Relaxed structures: Pbcn AlTaO4(010) on P63mc BeO(11-20)

1 cell of AlTaO4(010) on 1 of BeO(11-20), with [100] along [0001]; the film is strained by −1.9% and −2.2% in the plane and +1.9% along its normal. The learned potential PET-MAD placed the film on the substrate, for up to three pairs of terminations. DFT then relaxed up to 6 Å on each side of the interface, with the rest of the substrate held and the rest of the film rigid, and the same atoms of each slab alone.

The interface (8 Al, 24 Be, 56 O and 8 Ta atoms), relaxed in r2SCAN+rVV10:
96
Lattice="4.3662 0 0 0 4.657 0 0 0 51.2" pbc="T T F"
O 2.756 0.756 6.659
O 0.573 3.904 6.66
Be 4.259 0.61 6.84
Be 2.075 4.052 6.84
Be 2.186 1.57 7.923
Be 0.002 3.09 7.923
O 0.538 1.551 7.955
O 2.72 3.108 7.954
O 2.716 0.781 9.312
Be 4.362 0.772 9.328
O 0.533 3.877 9.313
Be 2.179 3.886 9.329
O 0.533 1.552 10.65
Be 2.183 1.552 10.65
Be 0 3.105 10.65
O 2.716 3.105 10.65
Be 0 0.776 11.995
O 2.716 0.776 11.995
O 0.533 3.881 11.995
Be 2.183 3.881 11.995
O 0.533 1.552 13.339
Be 2.183 1.552 13.339
Be 0 3.105 13.339
O 2.716 3.105 13.339
Be 0 0.776 14.683
O 2.716 0.776 14.683
O 0.533 3.881 14.683
Be 2.183 3.881 14.683
O 0.533 1.552 16.027
Be 2.183 1.552 16.027
Be 0 3.105 16.027
O 2.716 3.105 16.027
O 2.716 0.772 17.371
Be 4.365 0.78 17.372
O 0.535 3.886 17.36
Be 2.184 3.877 17.376
Be 2.178 1.538 18.717
O 0.527 1.567 18.714
Be 0.003 3.112 18.688
O 2.724 3.092 18.715
O 0.566 3.932 20.012
O 2.696 0.739 20.064
Be 4.332 0.812 20.077
Be 2.219 3.847 20.102
Be 0.034 3.176 21.236
Be 2.066 1.519 21.362
O 0.474 1.612 21.39
O 2.797 2.98 21.39
O 2.54 0.821 22.79
O 0.453 3.629 22.803
Al 3.754 2.124 23.017
Ta 1.546 4.472 24.074
O 2.784 2.989 24.343
O 0.324 1.351 24.356
O 2.537 0.63 25.761
O 0.567 3.719 25.758
Ta 3.732 2.165 26.015
Al 1.552 4.503 27.153
O 0.529 1.371 27.282
O 2.574 2.979 27.278
O 2.571 0.637 28.57
O 0.533 3.714 28.569
Al 1.552 2.175 28.676
Ta 3.736 4.502 29.853
O 0.562 1.399 30.07
O 2.544 2.948 30.069
O 2.742 0.619 31.512
O 0.361 3.73 31.51
Ta 1.55 2.172 31.727
Al 3.734 4.502 32.904
O 0.39 1.381 33.01
O 2.716 2.962 33.009
O 2.715 0.634 34.307
O 0.388 3.71 34.308
Al 3.735 2.172 34.414
Ta 1.55 4.502 35.59
O 0.361 1.4 35.809
O 2.743 2.949 35.807
O 2.547 0.618 37.25
O 0.563 3.728 37.248
Ta 3.736 2.175 37.465
Al 1.553 4.503 38.642
O 0.533 1.385 38.749
O 2.571 2.964 38.749
O 2.576 0.657 40.034
O 0.526 3.696 40.034
Al 1.551 2.176 40.192
Ta 3.733 4.502 41.271
O 0.578 1.365 41.584
O 2.525 2.986 41.582
O 2.782 0.712 42.97
O 0.315 3.637 42.969
Ta 1.545 2.17 43.346
Al 3.73 4.499 44.177
O 0.518 1.14 44.566
O 2.578 3.201 44.561

The strained slab of Pbcn AlTaO4(010) alone (8 Al, 32 O and 8 Ta atoms), relaxed in r2SCAN+rVV10:
48
Lattice="4.3662 0 0 0 4.657 0 0 0 35.84" pbc="T T F"
O 2.587 0.876 7.02
O 0.519 3.469 7.019
Al 3.736 2.172 7.411
Ta 1.553 4.501 8.229
O 0.322 1.309 8.621
O 2.786 3.037 8.622
O 2.53 0.653 9.998
O 0.58 3.694 9.998
Ta 3.737 2.173 10.311
Al 1.555 4.503 11.382
O 0.531 1.363 11.553
O 2.579 2.986 11.552
O 2.574 0.636 12.83
O 0.536 3.713 12.829
Al 1.555 2.175 12.936
Ta 3.738 4.502 14.113
O 0.565 1.398 14.33
O 2.546 2.948 14.329
O 2.744 0.618 15.772
O 0.363 3.73 15.77
Ta 1.552 2.172 15.987
Al 3.737 4.501 17.164
O 0.392 1.381 17.27
O 2.719 2.961 17.269
O 2.718 0.633 18.567
O 0.391 3.709 18.568
Al 3.737 2.171 18.674
Ta 1.553 4.502 19.85
O 0.363 1.4 20.069
O 2.746 2.948 20.067
O 2.549 0.617 21.509
O 0.565 3.728 21.508
Ta 3.738 2.175 21.726
Al 1.556 4.503 22.902
O 0.535 1.385 23.009
O 2.573 2.964 23.009
O 2.579 0.657 24.294
O 0.529 3.695 24.294
Al 1.553 2.175 24.452
Ta 3.736 4.501 25.531
O 0.581 1.364 25.844
O 2.527 2.985 25.842
O 2.784 0.712 27.23
O 0.318 3.636 27.229
Ta 1.548 2.17 27.606
Al 3.733 4.499 28.437
O 0.52 1.14 28.826
O 2.58 3.2 28.821
